Relaxed structures: Pm-3m ScPd3(110) on Fm-3m ThO2(110)

1 cell of ScPd3(110) on 1 of ThO2(110), with [001] along [1-10]; the film is strained by −0.3% and −0.3% in the plane and +0.5% along its normal. The learned potential PET-MAD placed the film on the substrate, for up to three pairs of terminations. DFT then relaxed up to 6 Å on each side of the interface, with the rest of the substrate held and the rest of the film rigid, and the same atoms of each slab alone.

The interface (20 O, 15 Pd, 5 Sc and 10 Th atoms), relaxed in r2SCAN+rVV10:
50
Lattice="3.9524 0 0 0 5.5896 0 0 0 46.08" pbc="T T F"
O 0 1.472 6.98
O 0 4.104 6.983
Th 1.982 2.789 7.086
Th 0.002 5.585 8.757
O 1.979 1.411 8.882
O 1.977 4.168 8.883
O 3.951 1.395 10.857
Th 1.978 2.793 10.876
O 3.952 4.188 10.855
Th 0 0 12.826
O 1.976 1.397 12.826
O 1.976 4.192 12.826
O 0 1.397 14.802
Th 1.976 2.795 14.802
O 0 4.192 14.802
Th 0 0 16.779
O 1.976 1.397 16.779
O 1.976 4.192 16.779
O 0 1.397 18.755
Th 1.976 2.795 18.755
O 0 4.192 18.755
Th 0 0.001 20.728
O 1.976 1.395 20.729
O 1.976 4.195 20.729
O 0 1.389 22.718
Th 1.976 2.796 22.714
O 0 4.205 22.717
Th 3.952 0.002 24.665
O 1.976 1.442 24.673
O 1.976 4.152 24.673
Sc 1.976 2.796 26.379
Pd 1.975 0.001 26.939
Pd 3.951 1.47 27.882
Pd 3.951 4.125 27.885
Pd 1.975 2.798 29.308
Sc 1.975 0.004 29.528
Pd 3.95 1.418 30.761
Pd 3.95 4.178 30.761
Pd 1.974 0.004 32.19
Sc 1.974 2.799 32.19
Pd 3.95 1.401 33.6
Pd 3.95 4.196 33.6
Sc 1.977 0.006 35.002
Pd 1.975 2.802 34.975
Pd 0 1.406 36.361
Pd 3.951 4.196 36.362
Pd 1.977 0.008 37.753
Sc 1.978 2.802 37.809
Pd 0.001 1.417 39.093
Pd 3.952 4.182 39.092

The slab of Fm-3m ThO2(110) alone (20 O and 10 Th atoms), relaxed in r2SCAN+rVV10:
30
Lattice="3.9524 0 0 0 5.5896 0 0 0 30.72" pbc="T T F"
O 0 1.472 6.552
O 0 4.104 6.554
Th 1.982 2.789 6.658
Th 0.002 5.585 8.328
O 1.979 1.411 8.453
O 1.977 4.168 8.454
O 3.951 1.395 10.428
Th 1.978 2.793 10.447
O 3.952 4.188 10.426
Th 0 0 12.397
O 1.976 1.397 12.397
O 1.976 4.192 12.397
O 0 1.397 14.373
Th 1.976 2.795 14.373
O 0 4.192 14.373
Th 0 0 16.35
O 1.976 1.397 16.35
O 1.976 4.192 16.35
O 0 1.397 18.326
Th 1.976 2.795 18.326
O 0 4.192 18.326
Th 0 0 20.268
O 1.976 1.397 20.299
O 1.976 4.193 20.299
O 0 1.384 22.276
O 0 4.206 22.276
Th 1.976 2.795 22.365
Th 0.001 0 24.085
O 1.976 1.317 24.186
O 1.976 4.274 24.186

The strained slab of Pm-3m ScPd3(110) alone (15 Pd and 5 Sc atoms), relaxed in r2SCAN+rVV10:
20
Lattice="3.9524 0 0 0 5.5896 0 0 0 25.6" pbc="T T F"
Pd 1.972 0.008 6.586
Sc 1.973 2.803 6.697
Pd 3.948 1.413 7.823
Pd 3.948 4.193 7.823
Sc 1.972 0.008 9.339
Pd 1.972 2.802 9.294
Pd 3.948 1.406 10.69
Pd 3.948 4.198 10.69
Pd 1.972 0.007 12.1
Sc 1.972 2.801 12.1
Pd 3.948 1.404 13.51
Pd 3.948 4.199 13.51
Sc 1.975 0.008 14.911
Pd 1.973 2.805 14.885
Pd 3.951 1.409 16.27
Pd 3.949 4.199 16.271
Pd 1.975 0.011 17.663
Sc 1.975 2.805 17.718
Pd 3.951 1.42 19.003
Pd 3.949 4.185 19.002

The interface (20 O, 15 Pd, 5 Sc and 10 Th atoms), relaxed in r2SCAN+rVV10:
50
Lattice="3.9524 0 0 0 5.5896 0 0 0 46.08" pbc="T T F"
O 0 1.472 6.942
O 0 4.104 6.945
Th 1.982 2.789 7.048
Th 0.002 5.585 8.719
O 1.979 1.411 8.844
O 1.977 4.168 8.845
O 3.951 1.395 10.818
Th 1.978 2.793 10.838
O 3.952 4.188 10.817
Th 0 0 12.788
O 1.976 1.397 12.788
O 1.976 4.192 12.788
O 0 1.397 14.764
Th 1.976 2.795 14.764
O 0 4.192 14.764
Th 0 0 16.74
O 1.976 1.397 16.74
O 1.976 4.192 16.74
O 0 1.397 18.716
Th 1.976 2.795 18.716
O 0 4.192 18.716
Th 0 0.001 20.673
O 1.976 1.398 20.689
O 1.976 4.194 20.689
O 0 1.387 22.669
Th 1.976 2.797 22.704
O 0 4.204 22.669
Th 0 0.002 24.556
O 1.976 1.347 24.563
O 1.976 4.248 24.563
Pd 1.976 1.428 26.753
Pd 1.976 4.172 26.753
Pd 0 0.006 28.095
Sc 3.952 2.801 28.11
Pd 1.976 1.412 29.453
Pd 1.976 4.19 29.453
Sc 0 0.006 30.863
Pd 0 2.801 30.867
Pd 1.976 1.404 32.245
Pd 1.976 4.199 32.245
Pd 0 0.006 33.655
Sc 0 2.801 33.655
Pd 1.975 1.402 35.048
Pd 1.976 4.202 35.047
Sc 3.952 0.008 36.437
Pd 0 2.805 36.452
Pd 1.977 1.415 37.91
Pd 1.976 4.192 37.909
Sc 0.003 2.807 39.074
Pd 0.001 0.007 39.158

The strained slab of Pm-3m ScPd3(110) alone (15 Pd and 5 Sc atoms), relaxed in r2SCAN+rVV10:
20
Lattice="3.9524 0 0 0 5.5896 0 0 0 25.6" pbc="T T F"
Pd 1.975 1.425 6.602
Pd 1.975 4.183 6.602
Pd 3.951 0.009 7.921
Sc 3.951 2.804 7.888
Pd 1.975 1.409 9.316
Pd 1.975 4.2 9.316
Sc 3.951 0.009 10.694
Pd 3.951 2.804 10.709
Pd 1.974 1.406 12.09
Pd 1.974 4.201 12.09
Pd 3.95 0.009 13.5
Sc 3.95 2.803 13.5
Pd 1.974 1.404 14.893
Pd 1.974 4.204 14.892
Sc 3.95 0.01 16.281
Pd 3.951 2.807 16.297
Pd 1.976 1.417 17.755
Pd 1.974 4.194 17.754
Sc 0.001 2.809 18.919
Pd 3.951 0.009 19.003

The interface (20 O, 15 Pd, 5 Sc and 10 Th atoms), relaxed in r2SCAN+rVV10:
50
Lattice="3.9524 0 0 0 5.5896 0 0 0 46.08" pbc="T T F"
O 0 1.472 6.752
O 0 4.104 6.754
Th 1.982 2.789 6.858
Th 0.002 5.585 8.528
O 1.979 1.411 8.653
O 1.977 4.168 8.654
O 3.951 1.395 10.628
Th 1.978 2.793 10.647
O 3.952 4.188 10.626
Th 0 0 12.597
O 1.976 1.397 12.597
O 1.976 4.192 12.597
O 0 1.397 14.573
Th 1.976 2.795 14.573
O 0 4.192 14.573
Th 0 0 16.55
O 1.976 1.397 16.55
O 1.976 4.192 16.55
O 0 1.397 18.526
Th 1.976 2.795 18.526
O 0 4.192 18.526
O 1.976 1.401 20.517
O 1.976 4.191 20.489
Th 0 5.583 20.49
O 0.001 4.155 22.391
O 0 1.37 22.534
Th 1.977 2.827 22.501
O 1.977 4.431 24.142
Th 0.001 5.574 24.384
O 1.975 1.482 24.756
Pd 0.014 2.971 25.627
Sc 1.988 1.674 26.898
Pd 1.99 4.462 26.907
Pd 0.013 0.298 28.155
Pd 0.013 3.088 28.308
Pd 1.99 1.65 29.656
Sc 1.99 4.471 29.692
Pd 0.014 0.264 31.03
Pd 0.014 3.057 31.061
Sc 1.99 1.675 32.454
Pd 1.99 4.47 32.454
Pd 0.014 0.277 33.864
Pd 0.014 3.072 33.864
Pd 1.991 1.657 35.26
Sc 1.992 4.469 35.253
Pd 0.015 3.08 36.623
Pd 0.015 0.298 36.696
Sc 1.994 1.679 38.037
Pd 1.992 4.509 37.978
Pd 0.015 3.09 39.285

The strained slab of Pm-3m ScPd3(110) alone (15 Pd and 5 Sc atoms), relaxed in r2SCAN+rVV10:
20
Lattice="3.9524 0 0 0 5.5896 0 0 0 26.88" pbc="T T F"
Pd 0.015 2.954 6.6
Sc 1.992 1.57 7.89
Pd 1.991 4.415 7.876
Pd 0.015 0.227 9.19
Pd 0.015 3.028 9.245
Pd 1.991 1.602 10.62
Sc 1.991 4.403 10.67
Pd 0.015 0.213 12.022
Pd 0.015 3.001 12.025
Sc 1.991 1.608 13.43
Pd 1.991 4.403 13.43
Pd 0.015 0.21 14.84
Pd 0.015 3.005 14.84
Pd 1.992 1.591 16.236
Sc 1.993 4.402 16.23
Pd 0.016 3.013 17.599
Pd 0.016 0.232 17.672
Sc 1.995 1.613 19.013
Pd 1.993 4.442 18.954
Pd 0.016 3.023 20.261
